Relaxed structures from a DFT study of the etch step (*O)3SiF + HF(g) + H2O(g) → (*O)2SiF2 + *OH + H2O(g) (HF breaking the Si-O back bond, with H2O as the proton's relay) on amorphous SiO2 with 4.1 OH per nm²

They can include metastable forms and reference structures, such as a clean host or a free molecule. Learned potentials proposed many of the starting structures, and made any amorphous part.

A slab (F2H14O60Si29), relaxed in r2SCAN+rVV10 with the first 34 atoms held:
105
Lattice="12.0481 0 0 -0.1842 12.0409 0 0 0 25" pbc="T T F"
H 6.495 8.504 6
H 1.397 2.37 6.221
H 5.891 4.253 6.189
H 11.44 11.547 6.235
O 0.269 11.591 6.618
O 0.771 2.226 6.933
O 8.161 3.645 7.092
H 10.633 4.226 7.212
Si 6.606 3.958 7.436
Si 6.571 8.685 7.449
Si 0.771 0.764 7.654
O 7.192 10.182 7.744
H 2.94 4.14 7.884
Si 9.444 3.98 8.027
O 5.941 2.668 8.148
O 7.549 7.546 8.092
O 5.076 8.57 8.086
O 2.237 0.405 8.21
O 6.488 5.182 8.481
O 9.145 0.083 8.704
O 11.695 0.874 8.784
O 9.067 5.368 8.81
O 3.884 10.753 8.875
O 9.703 2.679 8.951
Si 7.654 6.183 8.968
Si 7.948 10.878 9.001
Si 3.326 0.06 9.347
Si 10.2 1.178 9.301
Si 4.285 9.267 9.312
O 8.806 9.659 9.647
O 2.968 8.441 9.835
O 6.863 11.426 10.101
O 5.329 9.28 10.562
O 2.308 11.819 10.685
Si 3.011 4.294 9.332
O 2.987 5.89 9.466
O 4.467 1.166 9.658
Si 5.362 2.516 9.665
O 4.386 3.753 9.984
O 1.81 3.587 10.163
O 7.322 6.425 10.532
Si 2.848 7.023 10.577
O 6.53 2.609 10.798
O 10.339 1.09 10.903
Si 9.203 9.472 11.214
O 1.413 6.811 11.307
O 11.729 3.268 11.544
O 10.682 10.007 11.512
O 4.142 7.022 11.568
Si 1.296 3.308 11.676
O 9.01 7.959 11.714
Si 7.105 11.481 11.703
O 9.035 3.173 11.763
Si 10.447 2.361 11.913
Si 4.972 8.391 11.906
Si 7.603 2.432 12.002
Si 7.669 7.073 11.966
Si 2.013 0.282 12.145
O 7.944 0.853 12.074
O 8.182 10.358 12.102
O 1.957 1.916 12.223
O 0.332 11.801 12.384
O 6.416 7.986 12.492
O 1.675 4.578 12.65
O 5.856 11.272 12.708
Si 1.164 6.124 12.76
Si 11.413 10.601 12.827
O 3.971 9.223 12.863
O 7.969 6.018 13.141
O 11.697 6.175 13.348
O 2.773 11.605 13.26
O 10.711 1.838 13.405
O 0.232 9.345 13.374
O 7.111 2.778 13.504
O 1.957 7.163 13.759
O 10.336 11.256 13.878
Si 3.377 10.265 13.955
Si 1.156 8.473 14.384
H 8.03 10.361 14.434
Si 5.968 11.238 14.356
Si 10.309 0.726 14.504
H 3.884 6.502 14.562
O 4.712 6.02 14.689
Si 8.265 6.333 14.725
O 9.692 7.13 14.799
O 7.163 10.241 14.841
O 6.249 0.701 14.89
O 8.783 1.091 14.916
Si 7.356 1.869 14.85
Si 11.204 6.612 14.854
O 2.296 9.488 14.891
O 4.591 10.649 14.934
H 5.41 6.649 14.96
H 7.122 8.254 15.178
O 7.088 7.294 15.321
O 0.12 7.799 15.43
H 4.731 4.803 15.503
O 8.484 5.02 15.58
O 11.289 0.766 15.782
H 7.903 4.265 15.806
F 11.385 5.364 15.792
F 4.804 3.974 16.037
O 7.162 2.833 16.133
H 6.25 3.201 16.22
H 11.276 1.534 16.357

A slab (F2H14O60Si29), relaxed in r2SCAN+rVV10 with the first 34 atoms held:
105
Lattice="12.0481 0 0 -0.1842 12.0409 0 0 0 25" pbc="T T F"
H 6.495 8.504 6
H 1.397 2.37 6.221
H 5.891 4.253 6.189
H 11.44 11.547 6.235
O 0.269 11.591 6.618
O 0.771 2.226 6.933
O 8.161 3.645 7.092
H 10.633 4.226 7.212
Si 6.606 3.958 7.436
Si 6.571 8.685 7.449
Si 0.771 0.764 7.654
O 7.192 10.182 7.744
H 2.94 4.14 7.884
Si 9.444 3.98 8.027
O 5.941 2.668 8.148
O 7.549 7.546 8.092
O 5.076 8.57 8.086
O 2.237 0.405 8.21
O 6.488 5.182 8.481
O 9.145 0.083 8.704
O 11.695 0.874 8.784
O 9.067 5.368 8.81
O 3.884 10.753 8.875
O 9.703 2.679 8.951
Si 7.654 6.183 8.968
Si 7.948 10.878 9.001
Si 3.326 0.06 9.347
Si 10.2 1.178 9.301
Si 4.285 9.267 9.312
O 8.806 9.659 9.647
O 2.968 8.441 9.835
O 6.863 11.426 10.101
O 5.329 9.28 10.562
O 2.308 11.819 10.685
Si 3.005 4.291 9.329
O 2.986 5.887 9.471
O 4.471 1.167 9.663
Si 5.363 2.521 9.671
O 4.379 3.752 9.983
O 1.8 3.568 10.142
O 7.334 6.432 10.539
Si 2.841 7.023 10.577
O 6.52 2.651 10.819
O 10.349 1.089 10.901
Si 9.195 9.492 11.215
O 1.4 6.798 11.294
O 10.689 10 11.473
O 11.74 3.253 11.57
O 4.125 7.03 11.582
O 9.054 3.192 11.749
Si 1.309 3.294 11.665
O 9.005 7.984 11.735
Si 7.103 11.502 11.708
Si 10.449 2.354 11.915
Si 4.949 8.404 11.911
O 7.957 0.88 12.012
Si 7.62 2.454 12
Si 7.66 7.105 11.965
Si 2.009 0.281 12.138
O 8.179 10.379 12.101
O 1.971 1.91 12.221
O 0.322 11.803 12.33
O 6.396 7.997 12.493
O 1.714 4.56 12.622
Si 1.172 6.09 12.74
O 5.855 11.358 12.736
O 3.949 9.277 12.826
Si 11.46 10.563 12.772
O 7.976 6.085 13.171
O 11.692 6.076 13.325
O 0.29 9.307 13.284
O 2.722 11.602 13.282
O 10.675 1.811 13.413
O 7.205 2.772 13.535
O 1.928 7.125 13.751
O 10.435 11.173 13.882
Si 3.342 10.258 13.957
Si 1.137 8.43 14.351
Si 5.91 11.359 14.388
Si 10.32 0.632 14.458
O 8.731 0.774 14.744
Si 8.159 6.415 14.76
Si 7.47 1.833 14.859
Si 11.311 6.401 14.885
H 7.525 8.695 14.905
O 2.27 9.452 14.893
O 7.139 10.418 14.912
O 4.544 10.708 14.929
O 6.209 0.815 14.959
H 7.964 10.918 14.98
O 9.736 6.497 15.092
F 4.89 5.178 15.165
O 7.418 7.779 15.224
H 4.696 6.14 15.251
O 4.734 7.611 15.348
O 0.033 7.768 15.355
H 5.696 7.797 15.435
H 6.498 5.156 15.492
O 7.469 5.251 15.643
O 11.214 0.755 15.794
F 11.844 5.214 15.776
H 7.701 3.679 16.083
H 4.296 8.022 16.099
O 7.694 2.702 16.174
H 11.158 1.557 16.318

A slab (F2H14O60Si29), relaxed in r2SCAN+rVV10 with the first 34 atoms held:
105
Lattice="12.0481 0 0 -0.1842 12.0409 0 0 0 25" pbc="T T F"
H 6.495 8.504 6
H 1.397 2.37 6.221
H 5.891 4.253 6.189
H 11.44 11.547 6.235
O 0.269 11.591 6.618
O 0.771 2.226 6.933
O 8.161 3.645 7.092
H 10.633 4.226 7.212
Si 6.606 3.958 7.436
Si 6.571 8.685 7.449
Si 0.771 0.764 7.654
O 7.192 10.182 7.744
H 2.94 4.14 7.884
Si 9.444 3.98 8.027
O 5.941 2.668 8.148
O 7.549 7.546 8.092
O 5.076 8.57 8.086
O 2.237 0.405 8.21
O 6.488 5.182 8.481
O 9.145 0.083 8.704
O 11.695 0.874 8.784
O 9.067 5.368 8.81
O 3.884 10.753 8.875
O 9.703 2.679 8.951
Si 7.654 6.183 8.968
Si 7.948 10.878 9.001
Si 3.326 0.06 9.347
Si 10.2 1.178 9.301
Si 4.285 9.267 9.312
O 8.806 9.659 9.647
O 2.968 8.441 9.835
O 6.863 11.426 10.101
O 5.329 9.28 10.562
O 2.308 11.819 10.685
Si 3.023 4.286 9.325
O 3.033 5.884 9.451
O 4.472 1.161 9.659
Si 5.366 2.51 9.663
O 4.388 3.742 9.992
O 1.812 3.567 10.13
O 7.33 6.411 10.543
Si 2.863 7.015 10.556
O 6.546 2.621 10.776
O 10.365 1.101 10.902
O 1.411 6.778 11.242
Si 9.17 9.487 11.224
O 10.645 10.032 11.516
O 11.758 3.274 11.562
O 4.132 7.032 11.578
O 9.062 3.2 11.719
Si 1.327 3.293 11.654
O 9.011 7.963 11.702
Si 7.09 11.509 11.713
Si 10.462 2.377 11.904
Si 4.971 8.396 11.917
O 7.981 0.874 12.025
Si 7.635 2.45 11.963
Si 7.68 7.076 11.969
Si 1.991 0.27 12.135
O 8.122 10.344 12.105
O 1.968 1.902 12.214
O 0.302 11.804 12.355
O 6.409 7.96 12.506
O 1.77 4.56 12.597
Si 1.202 6.085 12.692
O 5.834 11.412 12.737
Si 11.392 10.608 12.824
O 4.008 9.247 12.892
O 8.015 6.052 13.176
O 11.728 6.03 13.27
O 2.709 11.573 13.259
O 10.673 1.869 13.413
O 0.181 9.341 13.385
O 7.154 2.825 13.457
O 1.911 7.162 13.695
O 10.354 11.267 13.898
Si 3.339 10.257 13.971
Si 1.103 8.429 14.354
Si 5.873 11.434 14.395
Si 10.278 0.732 14.489
Si 8.348 6.508 14.704
H 7.624 8.746 14.743
O 8.707 0.969 14.824
Si 7.395 1.966 14.834
O 6.173 0.901 14.94
Si 11.427 6.249 14.86
O 8.37 8.129 14.851
O 2.252 9.442 14.878
O 7.079 10.481 14.937
O 4.511 10.776 14.939
H 7.939 10.915 14.988
O 9.867 6.118 15.12
O 0.033 7.68 15.355
F 0.098 5.107 15.675
O 7.33 5.744 15.706
O 11.202 0.819 15.807
H 7.343 3.924 15.917
O 7.492 2.972 16.069
H 9.352 8.664 16.274
H 11.134 1.585 16.38
H 7.482 6.035 16.631
H 10.649 8.492 17.087
O 9.706 8.664 17.185
H 8.882 7.538 17.753
F 8.271 6.806 17.981

A slab (F2H14O60Si29), relaxed in r2SCAN+rVV10 with the first 34 atoms held:
105
Lattice="12.0481 0 0 -0.1842 12.0409 0 0 0 25" pbc="T T F"
H 6.495 8.504 6
H 1.397 2.37 6.221
H 5.891 4.253 6.189
H 11.44 11.547 6.235
O 0.269 11.591 6.618
O 0.771 2.226 6.933
O 8.161 3.645 7.092
H 10.633 4.226 7.212
Si 6.606 3.958 7.436
Si 6.571 8.685 7.449
Si 0.771 0.764 7.654
O 7.192 10.182 7.744
H 2.94 4.14 7.884
Si 9.444 3.98 8.027
O 5.941 2.668 8.148
O 7.549 7.546 8.092
O 5.076 8.57 8.086
O 2.237 0.405 8.21
O 6.488 5.182 8.481
O 9.145 0.083 8.704
O 11.695 0.874 8.784
O 9.067 5.368 8.81
O 3.884 10.753 8.875
O 9.703 2.679 8.951
Si 7.654 6.183 8.968
Si 7.948 10.878 9.001
Si 3.326 0.06 9.347
Si 10.2 1.178 9.301
Si 4.285 9.267 9.312
O 8.806 9.659 9.647
O 2.968 8.441 9.835
O 6.863 11.426 10.101
O 5.329 9.28 10.562
O 2.308 11.819 10.685
Si 3.026 4.287 9.327
O 3.042 5.884 9.458
O 4.474 1.159 9.659
Si 5.368 2.507 9.662
O 4.39 3.737 9.995
O 1.812 3.573 10.133
O 7.324 6.395 10.543
Si 2.864 7.017 10.561
O 6.558 2.612 10.766
O 10.366 1.1 10.902
O 1.411 6.776 11.245
Si 9.177 9.477 11.216
O 10.653 10.022 11.502
O 11.76 3.271 11.574
O 4.129 7.041 11.588
O 9.069 3.187 11.749
Si 1.33 3.297 11.658
O 9.022 7.946 11.666
Si 7.099 11.499 11.718
Si 10.472 2.365 11.918
Si 4.979 8.399 11.922
O 7.986 0.866 12.034
Si 7.635 2.441 11.963
Si 7.691 7.068 11.961
Si 1.985 0.273 12.131
O 8.127 10.328 12.098
O 1.97 1.905 12.215
O 0.294 11.813 12.345
O 6.421 7.955 12.499
O 1.773 4.562 12.604
Si 1.205 6.089 12.7
Si 11.393 10.606 12.809
O 5.852 11.403 12.757
O 4.033 9.257 12.908
O 8.049 6.062 13.179
O 11.738 6.031 13.294
O 2.699 11.574 13.252
O 10.705 1.84 13.423
O 7.116 2.826 13.443
O 0.195 9.353 13.378
O 1.924 7.172 13.69
O 10.337 11.248 13.878
Si 3.345 10.271 13.973
Si 1.115 8.439 14.35
Si 5.884 11.443 14.411
Si 10.252 0.706 14.481
H 7.778 8.848 14.536
Si 8.407 6.615 14.674
O 8.528 8.235 14.661
O 8.714 1.048 14.843
Si 7.381 1.999 14.833
Si 11.442 6.271 14.886
O 2.262 9.451 14.878
O 7.082 10.47 14.904
O 4.493 10.828 14.945
O 6.189 0.905 14.977
O 9.879 6.133 15.147
O 0.048 7.703 15.353
H 7.705 10.726 15.6
F 0.109 5.132 15.709
O 7.307 5.99 15.693
O 11.157 0.72 15.83
H 9.448 9.471 15.772
H 7.279 3.979 15.898
O 7.443 3.036 16.052
H 11.145 1.513 16.37
H 7.341 6.409 16.566
O 9.242 9.985 16.575
H 10.035 10.483 16.805
H 8.609 8.697 17.39
F 8.207 7.884 17.687

A slab (FH11O59Si29), relaxed in r2SCAN+rVV10 with the first 34 atoms held:
100
Lattice="12.0481 0 0 -0.1842 12.0409 0 0 0 25" pbc="T T F"
H 6.495 8.504 6
H 1.397 2.37 6.221
H 5.891 4.253 6.189
H 11.44 11.547 6.235
O 0.269 11.591 6.618
O 0.771 2.226 6.933
O 8.161 3.645 7.092
H 10.633 4.226 7.212
Si 6.606 3.958 7.436
Si 6.571 8.685 7.449
Si 0.771 0.764 7.654
O 7.192 10.182 7.744
H 2.94 4.14 7.884
Si 9.444 3.98 8.027
O 5.941 2.668 8.148
O 7.549 7.546 8.092
O 5.076 8.57 8.086
O 2.237 0.405 8.21
O 6.488 5.182 8.481
O 9.145 0.083 8.704
O 11.695 0.874 8.784
O 9.067 5.368 8.81
O 3.884 10.753 8.875
O 9.703 2.679 8.951
Si 7.654 6.183 8.968
Si 7.948 10.878 9.001
Si 3.326 0.06 9.347
Si 10.2 1.178 9.301
Si 4.285 9.267 9.312
O 8.806 9.659 9.647
O 2.968 8.441 9.835
O 6.863 11.426 10.101
O 5.329 9.28 10.562
O 2.308 11.819 10.685
Si 3.012 4.295 9.331
O 3.003 5.891 9.464
O 4.47 1.166 9.66
Si 5.366 2.516 9.67
O 4.384 3.749 9.986
O 1.806 3.592 10.159
O 7.322 6.417 10.538
Si 2.849 7.022 10.575
O 6.528 2.626 10.81
O 10.349 1.09 10.902
Si 9.202 9.473 11.213
O 1.408 6.79 11.291
O 10.694 9.984 11.491
O 11.729 3.271 11.555
O 4.134 7.029 11.578
Si 1.297 3.308 11.673
O 9.002 7.96 11.716
Si 7.111 11.489 11.704
O 9.045 3.179 11.771
Si 10.451 2.356 11.918
Si 4.958 8.404 11.91
O 7.96 0.864 12.041
Si 7.61 2.438 12.01
Si 7.653 7.088 11.963
Si 2.016 0.282 12.144
O 8.19 10.366 12.1
O 1.951 1.915 12.22
O 0.341 11.779 12.371
O 6.406 8.002 12.487
O 1.687 4.571 12.649
O 5.869 11.312 12.725
Si 1.182 6.119 12.756
O 3.962 9.258 12.846
Si 11.436 10.566 12.803
O 7.935 6.063 13.178
O 2.775 11.628 13.268
O 10.718 1.815 13.406
O 11.71 6.141 13.359
O 0.244 9.307 13.35
O 7.143 2.77 13.523
O 1.964 7.169 13.731
O 10.368 11.206 13.864
Si 3.379 10.283 13.957
Si 1.186 8.465 14.37
Si 5.963 11.281 14.376
Si 10.312 0.67 14.474
H 8.044 10.463 14.557
Si 8.227 6.503 14.725
O 8.762 0.947 14.824
Si 11.202 6.652 14.824
O 9.704 7.204 14.762
O 6.237 0.735 14.937
Si 7.396 1.855 14.87
O 2.292 9.508 14.886
O 7.149 10.276 14.864
O 4.587 10.672 14.936
H 7.057 8.41 15.136
O 7.122 7.466 15.357
O 0.15 7.785 15.427
O 8.314 5.144 15.625
O 11.264 0.727 15.776
F 11.216 5.407 15.812
H 7.499 3.712 16.041
O 7.329 2.763 16.181
H 9.092 5.079 16.186
H 11.204 1.474 16.372

A slab (F2H12O59Si29), relaxed in r2SCAN+rVV10 with the first 34 atoms held:
102
Lattice="12.0481 0 0 -0.1842 12.0409 0 0 0 25" pbc="T T F"
H 6.495 8.504 6
H 1.397 2.37 6.221
H 5.891 4.253 6.189
H 11.44 11.547 6.235
O 0.269 11.591 6.618
O 0.771 2.226 6.933
O 8.161 3.645 7.092
H 10.633 4.226 7.212
Si 6.606 3.958 7.436
Si 6.571 8.685 7.449
Si 0.771 0.764 7.654
O 7.192 10.182 7.744
H 2.94 4.14 7.884
Si 9.444 3.98 8.027
O 5.941 2.668 8.148
O 7.549 7.546 8.092
O 5.076 8.57 8.086
O 2.237 0.405 8.21
O 6.488 5.182 8.481
O 9.145 0.083 8.704
O 11.695 0.874 8.784
O 9.067 5.368 8.81
O 3.884 10.753 8.875
O 9.703 2.679 8.951
Si 7.654 6.183 8.968
Si 7.948 10.878 9.001
Si 3.326 0.06 9.347
Si 10.2 1.178 9.301
Si 4.285 9.267 9.312
O 8.806 9.659 9.647
O 2.968 8.441 9.835
O 6.863 11.426 10.101
O 5.329 9.28 10.562
O 2.308 11.819 10.685
Si 2.988 4.281 9.335
O 2.913 5.871 9.505
O 4.462 1.171 9.656
Si 5.352 2.521 9.661
O 4.373 3.758 9.979
O 1.795 3.532 10.145
O 7.366 6.426 10.542
Si 2.892 7.029 10.598
O 6.519 2.63 10.787
O 10.317 1.063 10.903
Si 9.181 9.507 11.215
O 1.505 6.928 11.406
O 11.696 3.231 11.502
O 4.228 6.989 11.522
O 10.641 10.099 11.473
O 9.021 3.174 11.742
Si 1.269 3.269 11.658
O 9.058 7.984 11.699
Si 7.067 11.488 11.718
H 10.966 5.489 11.805
Si 10.414 2.331 11.908
Si 5.025 8.367 11.903
Si 7.58 2.442 11.998
Si 7.74 7.084 11.971
Si 1.984 0.251 12.143
O 7.919 0.866 12.062
O 8.126 10.344 12.103
O 1.93 1.892 12.234
O 0.298 11.795 12.389
O 6.458 7.937 12.513
O 1.587 4.573 12.605
O 11.342 5.929 12.574
Si 0.916 6.074 12.647
O 5.812 11.322 12.725
Si 11.322 10.646 12.828
O 4.001 9.16 12.858
O 8.147 6.022 13.105
O 2.709 11.519 13.234
O 10.678 1.864 13.415
O -0.015 9.334 13.441
O 7.077 2.83 13.482
Si 3.317 10.174 13.924
O 10.259 11.316 13.862
O 1.205 6.964 13.966
H 10.56 4.634 14.075
Si 5.865 11.317 14.391
Si 10.212 0.761 14.508
Si 0.857 8.471 14.489
Si 8.846 5.89 14.565
O 9.797 4.588 14.663
O 8.666 1.059 14.844
O 2.208 9.321 14.75
H 7.956 10.538 14.8
O 6.127 0.804 14.895
Si 7.283 1.936 14.854
O 9.654 7.267 14.91
O 7.026 10.347 14.948
O 4.477 10.675 14.915
O 7.712 5.588 15.7
O 11.147 0.818 15.819
H 6.986 6.207 15.807
O -0.058 8.282 15.813
H 7.36 3.828 16.05
O 7.178 2.879 16.138
Si 10.414 8.073 16.079
F 9.723 9.48 16.213
H 10.973 1.492 16.478
F 10.247 7.328 17.448

A slab (F2H12O59Si29), relaxed in r2SCAN+rVV10 with the first 34 atoms held:
102
Lattice="12.0481 0 0 -0.1842 12.0409 0 0 0 25" pbc="T T F"
H 6.495 8.504 6
H 1.397 2.37 6.221
H 5.891 4.253 6.189
H 11.44 11.547 6.236
O 0.269 11.59 6.618
O 0.771 2.226 6.933
O 8.161 3.645 7.092
H 10.634 4.226 7.212
Si 6.606 3.958 7.436
Si 6.571 8.685 7.449
Si 0.771 0.764 7.654
O 7.192 10.182 7.744
H 2.94 4.14 7.884
Si 9.444 3.98 8.027
O 5.941 2.668 8.148
O 7.549 7.546 8.092
O 5.076 8.57 8.086
O 2.237 0.405 8.21
O 6.488 5.182 8.481
O 9.145 0.083 8.704
O 11.695 0.874 8.784
O 9.067 5.368 8.81
O 3.884 10.753 8.875
O 9.703 2.679 8.951
Si 7.654 6.183 8.968
Si 7.948 10.878 9
Si 3.326 0.06 9.346
Si 10.2 1.178 9.301
Si 4.285 9.267 9.312
O 8.806 9.659 9.647
O 2.968 8.441 9.835
O 6.863 11.426 10.101
O 5.329 9.28 10.562
O 2.308 11.819 10.685
Si 2.978 4.281 9.337
O 2.872 5.867 9.519
O 4.455 1.175 9.655
Si 5.341 2.527 9.658
O 4.377 3.775 9.969
O 1.81 3.507 10.15
O 7.378 6.427 10.547
Si 2.899 7.031 10.608
O 6.488 2.607 10.809
O 10.269 1.053 10.907
Si 9.203 9.5 11.205
O 11.691 3.159 11.446
O 1.555 6.981 11.471
O 4.273 6.967 11.483
O 10.661 10.096 11.462
O 8.978 3.161 11.744
Si 1.24 3.265 11.652
O 9.095 7.971 11.702
Si 7.071 11.456 11.714
Si 10.387 2.345 11.892
Si 5.036 8.351 11.887
Si 7.557 2.419 12.006
Si 7.75 7.079 11.974
Si 1.997 0.257 12.147
O 7.881 0.839 12.108
O 8.148 10.329 12.099
O 1.927 1.894 12.247
O 11.319 5.917 12.363
H 10.739 6.687 12.362
O 0.322 11.773 12.426
O 6.483 7.972 12.494
O 1.498 4.579 12.597
Si 0.849 6.09 12.629
O 5.822 11.237 12.724
O 3.986 9.126 12.833
Si 11.324 10.633 12.832
O 8.152 6.077 13.161
O 2.748 11.521 13.226
O 10.627 1.886 13.412
O 7.06 2.776 13.513
O -0.068 9.301 13.462
O 10.243 11.311 13.847
Si 3.31 10.145 13.894
O 1.14 6.946 13.987
Si 5.873 11.198 14.377
Si 10.234 0.757 14.492
Si 0.841 8.456 14.502
O 2.19 9.32 14.717
Si 7.277 1.837 14.828
Si 8.445 6.331 14.757
H 7.965 10.428 14.818
O 6.16 0.678 14.912
O 8.693 1.044 14.911
O 9.811 7.245 14.879
O 7.034 10.21 14.93
O 4.483 10.588 14.909
H 7.013 8.025 15.22
O 8.762 4.949 15.5
O 7.217 7.112 15.463
O 11.211 0.803 15.774
H 8.052 4.352 15.783
O -0.014 8.336 15.874
O 7.096 2.871 16.072
Si 10.459 8.082 16.092
F 9.717 9.473 16.193
H 11.272 1.616 16.279
H 6.969 2.513 16.953
F 10.257 7.36 17.469

A slab (F2H12O59Si29), relaxed in r2SCAN+rVV10 with the first 34 atoms held:
102
Lattice="12.0481 0 0 -0.1842 12.0409 0 0 0 25" pbc="T T F"
H 6.495 8.504 6
H 1.397 2.37 6.221
H 5.891 4.253 6.189
H 11.44 11.547 6.235
O 0.269 11.591 6.618
O 0.771 2.226 6.933
O 8.161 3.645 7.092
H 10.633 4.226 7.212
Si 6.606 3.958 7.436
Si 6.571 8.685 7.449
Si 0.771 0.764 7.654
O 7.192 10.182 7.744
H 2.94 4.14 7.884
Si 9.444 3.98 8.027
O 5.941 2.668 8.148
O 7.549 7.546 8.092
O 5.076 8.57 8.086
O 2.237 0.405 8.21
O 6.488 5.182 8.481
O 9.145 0.083 8.704
O 11.695 0.874 8.784
O 9.067 5.368 8.81
O 3.884 10.753 8.875
O 9.703 2.679 8.951
Si 7.654 6.183 8.968
Si 7.948 10.878 9.001
Si 3.326 0.06 9.347
Si 10.2 1.178 9.301
Si 4.285 9.267 9.312
O 8.806 9.659 9.647
O 2.968 8.441 9.835
O 6.863 11.426 10.101
O 5.329 9.28 10.562
O 2.308 11.819 10.685
Si 2.99 4.288 9.34
O 2.904 5.877 9.525
O 4.462 1.175 9.661
Si 5.356 2.526 9.666
O 4.382 3.769 9.975
O 1.812 3.529 10.158
O 7.331 6.417 10.543
Si 2.837 7.038 10.616
O 6.521 2.64 10.802
O 10.359 1.074 10.896
Si 9.205 9.478 11.218
O 1.435 6.892 11.416
O 11.716 3.281 11.542
O 10.698 9.967 11.534
O 4.155 7.022 11.574
O 9.053 3.169 11.736
Si 1.282 3.292 11.674
O 9.006 7.963 11.724
Si 7.111 11.498 11.704
Si 10.454 2.346 11.902
Si 4.972 8.401 11.902
O 7.958 0.876 12.028
Si 7.613 2.45 11.988
Si 7.657 7.097 11.967
O 8.187 10.373 12.094
Si 2.02 0.252 12.156
O 1.882 1.88 12.237
O 6.416 8.017 12.487
O 0.413 11.623 12.471
O 1.683 4.571 12.63
O 5.864 11.349 12.723
Si 1.087 6.095 12.79
O 3.975 9.248 12.832
Si 11.408 10.489 12.891
O 11.539 5.951 13.103
O 7.914 6.096 13.207
O 2.868 11.672 13.242
O 10.768 1.75 13.359
O 7.16 2.809 13.499
O 0.026 9.182 13.567
Si 3.4 10.294 13.92
O 10.35 11.191 13.92
O 1.66 7.054 13.971
F 10.007 4.143 14.212
Si 5.947 11.366 14.374
Si 10.319 0.675 14.465
Si 10.794 5.492 14.456
Si 1.084 8.464 14.572
O 8.752 0.929 14.764
Si 7.431 1.9 14.843
Si 8.103 6.526 14.778
O 2.276 9.533 14.781
H 8.072 10.849 14.772
O 6.216 0.828 14.927
O 7.2 10.449 14.878
O 4.604 10.68 14.919
O 9.722 6.548 15.003
H 7.376 8.782 14.979
O 7.4 7.855 15.284
F 11.866 5.145 15.552
O 7.432 5.377 15.734
O 11.229 0.777 15.796
H 7.522 3.772 16.02
O 0.376 8.067 15.965
O 7.52 2.801 16.152
H 11.194 1.581 16.316
H 6.765 5.744 16.322
H 11.858 8.709 16.398
